Relaxed structures: P-6m2 NbN(10-10) on Pnma NdGaO3(001)

10 cells of NbN(10-10) on 2 of NdGaO3(001), with [0001] along [100]; the film is strained by +4.6% and −4.2% in the plane and −0.5% along its normal. The learned potential PET-MAD placed the film on the substrate, for up to three pairs of terminations. DFT then relaxed up to 6 Å on each side of the interface, with the rest of the substrate held and the rest of the film rigid, and the same atoms of each slab alone.

The interface (28 Ga, 50 N, 50 Nb, 28 Nd and 84 O atoms), relaxed in r2SCAN+rVV10:
240
Lattice="5.5025 0 0 0 15.4169 0 0 0 44.8" pbc="T T F"
O 1.823 0.044 6.802
O 1.821 3.811 6.802
O 1.823 7.753 6.802
O 1.821 11.519 6.802
O 5.271 5.782 7.408
O 5.271 13.491 7.408
Nd 2.832 1.931 7.736
Nd 2.754 5.785 7.718
Nd 2.832 9.639 7.736
Nd 2.754 13.493 7.718
O 5.381 1.927 7.842
Ga 0.217 3.917 7.802
Ga 0.218 7.65 7.801
O 5.381 9.636 7.842
Ga 0.217 11.626 7.802
Ga 0.218 15.358 7.801
O 4.04 4.003 8.954
O 4.041 7.559 8.955
O 4.04 11.711 8.954
O 4.041 15.268 8.955
O 1.213 4.1 9.425
O 1.214 7.458 9.423
O 1.213 11.809 9.425
O 1.214 15.167 9.423
O 2.672 1.927 10.155
O 2.672 9.636 10.155
Ga 2.776 0.013 10.546
Nd 0.121 1.928 10.471
Ga 2.776 3.843 10.547
Nd 5.337 5.782 10.48
Ga 2.776 7.722 10.546
Nd 0.121 9.636 10.471
Ga 2.776 11.551 10.547
Nd 5.337 13.49 10.48
O 2.856 5.782 10.868
O 2.856 13.49 10.868
O 4.34 0.293 11.718
O 4.34 3.561 11.718
O 4.34 8.001 11.718
O 4.34 11.269 11.718
O 1.591 0.33 12.137
O 1.591 3.524 12.137
O 1.591 8.038 12.137
O 1.591 11.233 12.137
O 0.095 5.781 12.85
O 0.095 13.49 12.85
Nd 2.995 1.927 13.227
Nd 2.995 9.636 13.227
Ga 0 0 13.283
Ga 0 3.854 13.283
Nd 2.507 5.781 13.339
Ga 0 7.708 13.283
Ga 0 11.563 13.283
Nd 2.507 13.49 13.339
O 5.408 1.927 13.717
O 5.408 9.636 13.717
O 3.911 4.184 14.429
O 3.911 7.379 14.429
O 3.911 11.893 14.429
O 3.911 15.087 14.429
O 1.16 4.184 14.849
O 1.16 7.379 14.849
O 1.16 11.893 14.849
O 1.16 15.087 14.849
O 2.657 1.927 15.561
O 2.657 9.636 15.561
Nd 5.259 5.781 15.938
Nd 5.259 13.49 15.938
Ga 2.751 0 15.995
Ga 2.751 3.854 15.995
Ga 2.751 7.708 15.995
Ga 2.751 11.563 15.995
Nd 0.244 1.927 16.051
Nd 0.244 9.636 16.051
O 2.846 5.781 16.428
O 2.846 13.49 16.428
O 4.343 0.33 17.14
O 4.343 3.524 17.14
O 4.343 8.038 17.14
O 4.343 11.233 17.14
O 1.591 0.33 17.56
O 1.591 3.524 17.56
O 1.591 8.038 17.56
O 1.591 11.233 17.56
O 0.095 5.781 18.272
O 0.095 13.49 18.272
Nd 2.995 1.927 18.65
Nd 2.995 9.636 18.65
Ga 0 0 18.706
Ga 0 3.854 18.706
Ga 0 7.708 18.706
Ga 0 11.563 18.706
Nd 2.507 5.781 18.762
Nd 2.507 13.49 18.762
O 5.408 1.927 19.14
O 5.408 9.636 19.14
O 3.907 4.182 19.812
O 3.904 7.389 19.813
O 3.889 11.892 19.805
O 3.918 15.085 19.847
O 1.173 4.166 20.249
O 1.176 7.404 20.306
O 1.182 11.879 20.308
O 1.178 15.099 20.266
O 2.634 1.923 20.992
O 2.642 9.632 21.049
Nd 5.254 5.774 21.318
Nd 0.254 1.9 21.449
Ga 2.752 3.847 21.371
Ga 2.779 7.728 21.438
Nd 5.269 13.497 21.372
Ga 2.751 15.401 21.416
Nd 0.271 9.633 21.5
Ga 2.771 11.569 21.467
O 2.837 5.795 21.785
O 2.853 13.483 21.894
O 4.476 11.368 22.329
O 4.377 3.59 22.404
O 4.447 7.863 22.404
O 4.358 0.278 22.469
O 1.597 0.265 23.005
O 1.632 3.655 22.985
O 1.6 11.229 23.202
O 1.665 7.983 23.259
O 0.183 5.721 23.805
Ga 5.411 3.797 23.94
O 0.219 13.574 23.855
Ga 5.376 0.084 24.04
Ga 5.381 7.741 24.031
Ga 5.352 11.561 24.004
Nd 2.525 5.73 24.106
Nd 2.672 1.936 24.287
O 0.246 1.97 24.349
Nd 2.587 13.634 24.285
O 5.214 9.614 24.403
Nd 2.837 9.719 24.639
O 3.811 11.902 24.93
O 3.87 3.893 25.061
O 3.864 0.126 25.172
O 3.925 7.253 25.15
N 2.297 2.125 26.805
N 2.233 5.262 26.807
Nb 3.678 3.712 27.01
N 2.473 8.438 27.015
N 2.472 14.306 26.987
N 2.53 11.285 27.105
N 5.341 14.406 27.103
Nb 3.852 6.942 27.154
N 5.33 8.305 27.174
N 5.337 11.331 27.166
Nb 3.878 0.376 27.34
N 5.064 2.169 27.312
N 5.067 5.223 27.368
Nb 1.119 0.543 27.738
Nb 3.941 12.841 27.69
Nb 1.012 3.665 27.816
Nb 1.101 6.762 27.816
Nb 1.171 9.855 27.805
Nb 3.946 9.853 27.821
Nb 1.179 12.842 27.759
N 2.64 0.575 29.337
N 2.653 3.669 29.36
N 2.635 6.737 29.393
N 2.607 12.904 29.441
N 5.413 0.553 29.523
N 2.605 9.821 29.498
N 5.342 9.818 29.52
N 5.343 12.909 29.467
N 5.453 6.745 29.616
N 5.471 3.658 29.661
Nb 4.037 2.126 30.217
Nb 4.043 5.201 30.228
Nb 3.996 14.455 30.238
Nb 1.282 2.108 30.287
Nb 1.288 5.205 30.309
Nb 1.258 8.266 30.312
Nb 4.003 8.261 30.271
Nb 1.238 11.374 30.303
Nb 3.989 11.374 30.291
Nb 1.25 14.456 30.275
N 2.641 2.116 31.979
N 5.393 2.116 31.979
N 2.641 5.2 31.979
N 5.393 5.2 31.979
N 2.641 8.283 31.979
N 5.393 8.283 31.979
N 2.641 11.366 31.979
N 5.393 11.366 31.979
N 2.641 14.45 31.979
N 5.393 14.45 31.979
Nb 1.265 0.574 32.812
Nb 4.016 0.574 32.812
Nb 1.265 3.657 32.812
Nb 4.016 3.657 32.812
Nb 1.265 6.74 32.812
Nb 4.016 6.74 32.812
Nb 1.265 9.824 32.812
Nb 4.016 9.824 32.812
Nb 1.265 12.907 32.812
Nb 4.016 12.907 32.812
N 2.639 0.575 34.521
N 5.39 0.575 34.521
N 2.639 3.658 34.521
N 5.39 3.658 34.521
N 2.639 6.741 34.521
N 5.39 6.741 34.521
N 2.639 9.825 34.521
N 5.39 9.825 34.521
N 2.639 12.908 34.521
N 5.39 12.908 34.521
Nb 1.264 2.116 35.365
Nb 4.016 2.116 35.365
Nb 1.264 5.199 35.365
Nb 4.016 5.199 35.365
Nb 1.264 8.282 35.365
Nb 4.016 8.282 35.365
Nb 1.264 11.366 35.365
Nb 4.016 11.366 35.365
Nb 1.264 14.449 35.365
Nb 4.016 14.449 35.365
N 2.639 2.115 37.077
N 5.39 2.115 37.077
N 2.639 5.198 37.077
N 5.39 5.198 37.077
N 2.639 8.282 37.077
N 5.39 8.282 37.077
N 2.639 11.365 37.077
N 5.39 11.365 37.077
N 2.639 14.449 37.077
N 5.39 14.449 37.077
Nb 1.265 0.573 37.863
Nb 4.016 0.573 37.863
Nb 1.265 3.657 37.863
Nb 4.016 3.657 37.863
Nb 1.265 6.74 37.863
Nb 4.016 6.74 37.863
Nb 1.265 9.823 37.863
Nb 4.016 9.823 37.863
Nb 1.265 12.907 37.863
Nb 4.016 12.907 37.863

The strained slab of P-6m2 NbN(10-10) alone (50 N and 50 Nb atoms), relaxed in r2SCAN+rVV10:
100
Lattice="5.5025 0 0 0 15.4169 0 0 0 24" pbc="T T F"
N 2.53 2.154 6.649
N 5.281 2.154 6.649
N 2.53 5.237 6.649
N 5.281 5.237 6.649
N 2.53 8.32 6.649
N 5.281 8.32 6.649
N 2.53 11.404 6.649
N 5.281 11.404 6.649
N 2.53 14.487 6.649
N 5.281 14.487 6.649
Nb 1.154 0.612 7.226
Nb 3.906 0.612 7.226
Nb 1.154 3.696 7.227
Nb 3.906 3.696 7.226
Nb 1.154 6.779 7.226
Nb 3.905 6.779 7.226
Nb 1.154 9.862 7.226
Nb 3.905 9.863 7.226
Nb 1.154 12.946 7.226
Nb 3.906 12.946 7.226
N 2.53 0.612 8.987
N 5.281 0.612 8.987
N 2.53 3.696 8.987
N 5.281 3.696 8.987
N 2.53 6.779 8.987
N 5.281 6.779 8.987
N 2.53 9.862 8.987
N 5.281 9.862 8.987
N 2.53 12.946 8.987
N 5.281 12.946 8.987
Nb 1.154 2.154 9.807
Nb 3.906 2.154 9.807
Nb 1.154 5.237 9.807
Nb 3.906 5.237 9.807
Nb 1.154 8.321 9.807
Nb 3.906 8.321 9.807
Nb 1.154 11.404 9.807
Nb 3.906 11.404 9.807
Nb 1.154 14.488 9.807
Nb 3.906 14.488 9.807
N 2.53 2.155 11.517
N 5.282 2.155 11.517
N 2.53 5.238 11.517
N 5.282 5.238 11.517
N 2.53 8.321 11.517
N 5.282 8.321 11.517
N 2.53 11.405 11.517
N 5.282 11.405 11.517
N 2.53 14.488 11.517
N 5.282 14.488 11.517
Nb 1.154 0.612 12.35
Nb 3.905 0.612 12.35
Nb 1.154 3.695 12.35
Nb 3.905 3.695 12.35
Nb 1.154 6.779 12.35
Nb 3.905 6.779 12.35
Nb 1.154 9.862 12.35
Nb 3.905 9.862 12.35
Nb 1.154 12.945 12.35
Nb 3.905 12.945 12.35
N 2.528 0.613 14.059
N 5.279 0.613 14.059
N 2.528 3.696 14.059
N 5.279 3.696 14.059
N 2.528 6.78 14.059
N 5.279 6.78 14.059
N 2.528 9.863 14.059
N 5.279 9.863 14.059
N 2.528 12.947 14.059
N 5.279 12.947 14.059
Nb 1.153 2.154 14.902
Nb 3.905 2.154 14.902
Nb 1.153 5.237 14.902
Nb 3.905 5.237 14.902
Nb 1.153 8.321 14.902
Nb 3.905 8.321 14.902
Nb 1.153 11.404 14.902
Nb 3.905 11.404 14.902
Nb 1.153 14.487 14.902
Nb 3.905 14.487 14.902
N 2.527 2.153 16.614
N 5.279 2.153 16.614
N 2.527 5.237 16.614
N 5.279 5.237 16.614
N 2.527 8.32 16.614
N 5.279 8.32 16.614
N 2.527 11.403 16.614
N 5.279 11.403 16.614
N 2.527 14.487 16.614
N 5.279 14.487 16.614
Nb 1.154 0.612 17.401
Nb 3.905 0.612 17.401
Nb 1.154 3.695 17.401
Nb 3.905 3.695 17.401
Nb 1.154 6.778 17.401
Nb 3.905 6.778 17.401
Nb 1.154 9.862 17.401
Nb 3.905 9.862 17.401
Nb 1.154 12.945 17.401
Nb 3.905 12.945 17.401

The interface (28 Ga, 50 N, 50 Nb, 28 Nd and 84 O atoms), relaxed in r2SCAN+rVV10:
240
Lattice="5.5025 0 0 0 15.4169 0 0 0 44.8" pbc="T T F"
O 3.449 0.151 6.669
O 1.671 3.879 6.684
O 3.449 7.86 6.669
O 1.671 11.587 6.684
O 0.166 6.019 7.363
O 0.166 13.728 7.363
Ga 5.07 0.04 7.628
Ga 5.07 7.748 7.628
Nd 2.657 2.074 7.733
Ga 0.163 4.015 7.721
Nd 2.57 5.934 7.698
Nd 2.657 9.782 7.733
Ga 0.163 11.724 7.721
Nd 2.57 13.643 7.698
O 0.077 1.833 7.841
O 0.077 9.542 7.841
O 4.004 4.089 8.555
O 4.004 11.797 8.555
O 1.39 7.52 9.297
O 4.171 7.469 9.261
O 1.39 15.228 9.297
O 4.171 15.178 9.261
O 1.181 4.035 9.388
O 1.181 11.744 9.388
O 2.804 1.987 10.159
O 2.804 9.696 10.159
Nd 0.1 1.84 10.42
Nd 0.1 9.548 10.42
Nd 5.409 5.813 10.467
Nd 5.409 13.522 10.467
Ga 2.779 0.016 10.569
Ga 2.717 3.843 10.62
Ga 2.779 7.724 10.569
Ga 2.717 11.552 10.62
O 2.833 5.734 10.876
O 2.833 13.443 10.876
O 4.379 3.582 11.656
O 4.379 11.291 11.656
O 4.317 0.293 11.796
O 4.317 8.001 11.796
O 1.591 0.33 12.146
O 1.591 3.524 12.146
O 1.591 8.038 12.146
O 1.591 11.233 12.146
O 0.095 5.781 12.858
O 0.095 13.49 12.858
Nd 2.995 1.927 13.235
Nd 2.995 9.636 13.235
Ga 0 0 13.292
Ga 0 3.854 13.292
Nd 2.507 5.781 13.348
Ga 0 7.708 13.292
Ga 0 11.563 13.292
Nd 2.507 13.49 13.348
O 5.408 1.927 13.725
O 5.408 9.636 13.725
O 3.911 4.184 14.437
O 3.911 7.379 14.437
O 3.911 11.893 14.437
O 3.911 15.087 14.437
O 1.16 4.184 14.857
O 1.16 7.379 14.857
O 1.16 11.893 14.857
O 1.16 15.087 14.857
O 2.657 1.927 15.569
O 2.657 9.636 15.569
Nd 5.259 5.781 15.947
Nd 5.259 13.49 15.947
Ga 2.751 0 16.003
Ga 2.751 3.854 16.003
Ga 2.751 7.708 16.003
Ga 2.751 11.563 16.003
Nd 0.244 1.927 16.059
Nd 0.244 9.636 16.059
O 2.846 5.781 16.437
O 2.846 13.49 16.437
O 4.343 0.33 17.149
O 4.343 3.524 17.149
O 4.343 8.038 17.149
O 4.343 11.233 17.149
O 1.591 0.33 17.569
O 1.591 3.524 17.569
O 1.591 8.038 17.569
O 1.591 11.233 17.569
O 0.095 5.781 18.281
O 0.095 13.49 18.281
Ga 0 0 18.715
Nd 2.995 1.927 18.658
Ga 0 3.854 18.715
Ga 0 7.708 18.715
Nd 2.995 9.636 18.658
Ga 0 11.563 18.715
Nd 2.507 5.781 18.771
Nd 2.507 13.49 18.771
O 5.408 1.927 19.148
O 5.408 9.636 19.148
O 3.862 4.144 19.803
O 3.857 11.83 19.795
O 4.038 15.13 20.041
O 1.295 7.33 20.099
O 4.058 7.462 20.109
O 1.298 15.019 20.076
O 1.127 4.165 20.305
O 1.11 11.818 20.371
O 2.645 1.919 21.027
O 2.663 9.632 21.181
Nd 0.142 2.037 21.416
Ga 2.755 11.59 21.406
Nd 5.335 13.566 21.408
Ga 2.635 0.02 21.461
Ga 2.74 3.863 21.463
Nd 5.353 5.816 21.486
Ga 2.631 7.66 21.482
Nd 0.071 9.676 21.489
O 2.783 13.512 21.8
O 2.788 5.765 21.86
O 4.42 3.678 22.375
O 4.362 11.475 22.425
O 0.999 0.169 22.502
O 1.048 7.832 22.573
O 1.548 3.553 23.058
O 3.712 0.311 23.216
O 3.756 7.693 23.334
O 1.609 11.466 23.34
O 5.183 13.552 23.831
Ga 5.451 0.08 24.026
O 0.159 5.723 23.97
O 5.218 9.644 24.043
Ga 5.263 3.81 24.075
Ga 5.335 11.544 24.08
Ga 0.014 7.762 24.16
Nd 2.834 13.377 24.173
Nd 2.531 5.87 24.292
Nd 2.782 9.66 24.432
O 0.089 1.935 24.511
Nd 2.571 1.981 24.5
O 3.645 3.991 24.926
O 1.451 15.016 25.1
O 1.446 7.944 25.325
O 3.919 11.593 25.294
N 2.649 9.842 27.004
N 2.666 13.083 27.046
Nb 1.28 14.586 26.975
N 2.718 0.74 27.13
N 2.683 6.643 27.119
N 5.407 9.861 27.121
N 2.588 3.654 27.244
N 5.412 3.679 27.216
N 5.35 6.72 27.164
N 5.451 13.047 27.171
N 5.386 0.63 27.272
Nb 1.27 8.244 27.527
Nb 4.026 11.444 27.553
Nb 1.252 11.291 27.72
Nb 1.256 5.233 27.834
Nb 4.015 5.215 27.793
Nb 4.032 8.294 27.772
Nb 1.26 2.237 27.855
Nb 4.025 2.188 27.868
Nb 4.031 14.523 27.92
N 2.638 8.325 29.448
N 2.62 11.417 29.425
N 2.63 5.251 29.541
N 5.382 5.254 29.544
N 5.374 8.328 29.481
N 5.391 11.408 29.452
N 2.621 2.148 29.571
N 5.383 2.156 29.582
N 2.659 14.488 29.618
N 5.316 14.479 29.663
Nb 1.246 0.574 30.349
Nb 1.255 6.801 30.321
Nb 4.006 6.803 30.332
Nb 1.254 9.875 30.294
Nb 4.004 9.867 30.296
Nb 1.244 12.963 30.32
Nb 3.997 0.596 30.399
Nb 1.253 3.705 30.366
Nb 4.004 3.707 30.365
Nb 3.994 12.942 30.354
N 2.625 0.619 32.047
N 5.377 0.619 32.047
N 2.625 3.703 32.047
N 5.377 3.703 32.047
N 2.625 6.786 32.047
N 5.377 6.786 32.047
N 2.625 9.869 32.047
N 5.377 9.869 32.047
N 2.625 12.953 32.047
N 5.377 12.953 32.047
Nb 1.249 2.16 32.88
Nb 4 2.16 32.88
Nb 1.249 5.243 32.88
Nb 4 5.243 32.88
Nb 1.249 8.327 32.88
Nb 4 8.327 32.88
Nb 1.249 11.41 32.88
Nb 4 11.41 32.88
Nb 1.249 14.493 32.88
Nb 4 14.493 32.88
N 2.623 2.161 34.59
N 5.374 2.161 34.59
N 2.623 5.244 34.59
N 5.374 5.244 34.59
N 2.623 8.328 34.59
N 5.374 8.328 34.59
N 2.623 11.411 34.59
N 5.374 11.411 34.59
N 2.623 14.494 34.59
N 5.374 14.494 34.59
Nb 1.248 0.618 35.433
Nb 4 0.618 35.433
Nb 1.248 3.702 35.433
Nb 4 3.702 35.433
Nb 1.248 6.785 35.433
Nb 4 6.785 35.433
Nb 1.248 9.869 35.433
Nb 4 9.869 35.433
Nb 1.248 12.952 35.433
Nb 4 12.952 35.433
N 2.623 0.618 37.144
N 5.374 0.618 37.144
N 2.623 3.701 37.144
N 5.374 3.701 37.144
N 2.623 6.785 37.144
N 5.374 6.785 37.144
N 2.623 9.868 37.144
N 5.374 9.868 37.144
N 2.623 12.951 37.144
N 5.374 12.951 37.144
Nb 1.249 2.159 37.931
Nb 4 2.159 37.931
Nb 1.249 5.243 37.931
Nb 4 5.243 37.931
Nb 1.249 8.326 37.931
Nb 4 8.326 37.931
Nb 1.249 11.41 37.931
Nb 4 11.41 37.931
Nb 1.249 14.493 37.931
Nb 4 14.493 37.931
